Relaxed surfaces of CuCd4Se5 (I-4m2)

Miller indices refer to the conventional cell with roughly a = 4.3 Å, c = 30.2 Å. A slab's termination, or an adsorbate's site, needn't be the most stable one. Unless it was free, the lattice is the bulk crystal's, which may come from another functional.

A (1 1 10) slab (40 Cd, 10 Cu and 50 Se atoms), relaxed in r2SCAN+rVV10:
100
Lattice="6.0374 0 0 0 41.9406 0 0 0 23.2857" pbc="T T F"
Se 4.609 2.566 7.097
Se 4.478 6.932 7.11
Se 4.609 23.537 7.097
Se 4.478 27.902 7.11
Se 4.475 11.263 7.163
Se 4.475 32.233 7.163
Se 4.472 15.592 7.318
Se 4.472 36.563 7.318
Se 4.503 19.911 7.684
Se 4.503 40.882 7.684
Cd 5.72 4.783 7.798
Cd 5.69 9.089 7.83
Cd 5.72 25.753 7.798
Cd 5.69 30.06 7.83
Cd 5.681 13.402 7.942
Cd 5.681 34.372 7.942
Cu 5.824 0.853 8.061
Cu 5.824 21.824 8.061
Cd 5.674 17.677 8.224
Cd 5.674 38.647 8.224
Cd 3.187 2.566 9.285
Cd 3.187 23.536 9.285
Se 1.624 0.413 9.366
Cd 3.168 6.906 9.387
Cd 3.151 11.223 9.429
Se 1.624 21.384 9.366
Cd 3.168 27.876 9.387
Cd 3.151 32.194 9.429
Se 1.652 4.737 9.48
Se 1.621 9.06 9.513
Se 1.652 25.707 9.48
Se 1.621 30.03 9.513
Se 1.61 13.371 9.623
Cd 3.152 15.52 9.587
Cu 3.15 19.518 9.571
Se 1.61 34.341 9.623
Cd 3.152 36.491 9.587
Cu 3.15 40.488 9.571
Se 1.652 17.689 9.833
Se 1.652 38.659 9.833
Cd 0.088 0.46 11.494
Se 4.618 19.257 11.476
Cd 0.088 21.431 11.494
Se 4.618 40.227 11.476
Se 4.566 2.598 11.59
Cd 0.104 4.732 11.613
Se 4.604 6.897 11.643
Cu 0.099 17.382 11.643
Se 4.566 23.568 11.59
Cd 0.104 25.703 11.613
Se 4.604 27.867 11.643
Cu 0.099 38.352 11.643
Cd 0.104 9.061 11.673
Se 4.566 11.195 11.696
Cd 0.104 30.032 11.673
Se 4.566 32.166 11.696
Cd 0.088 13.333 11.792
Se 4.618 15.507 11.809
Cd 0.088 34.304 11.792
Se 4.618 36.477 11.809
Se 1.652 17.075 13.453
Se 1.652 38.045 13.453
Se 1.61 0.422 13.662
Cu 3.15 15.246 13.715
Cd 3.152 19.243 13.699
Se 1.61 21.393 13.662
Cu 3.15 36.216 13.715
Cd 3.152 40.214 13.699
Se 1.621 4.733 13.773
Se 1.652 9.057 13.805
Se 1.621 25.704 13.773
Se 1.652 30.027 13.805
Cd 3.151 2.57 13.857
Cd 3.168 6.888 13.899
Se 1.624 13.38 13.919
Cd 3.151 23.54 13.857
Cd 3.168 27.858 13.899
Se 1.624 34.351 13.919
Cd 3.187 11.228 14.001
Cd 3.187 32.198 14.001
Cd 5.674 17.087 15.062
Cd 5.674 38.057 15.062
Cu 5.824 12.94 15.225
Cu 5.824 33.911 15.225
Cd 5.681 0.392 15.343
Cd 5.681 21.362 15.343
Cd 5.69 4.704 15.455
Cd 5.72 9.011 15.487
Cd 5.69 25.675 15.455
Cd 5.72 29.981 15.487
Se 4.503 14.852 15.602
Se 4.503 35.823 15.602
Se 4.472 19.171 15.968
Se 4.472 40.142 15.968
Se 4.475 2.53 16.122
Se 4.475 23.501 16.122
Se 4.478 6.862 16.176
Se 4.609 11.227 16.188
Se 4.478 27.832 16.176
Se 4.609 32.197 16.188
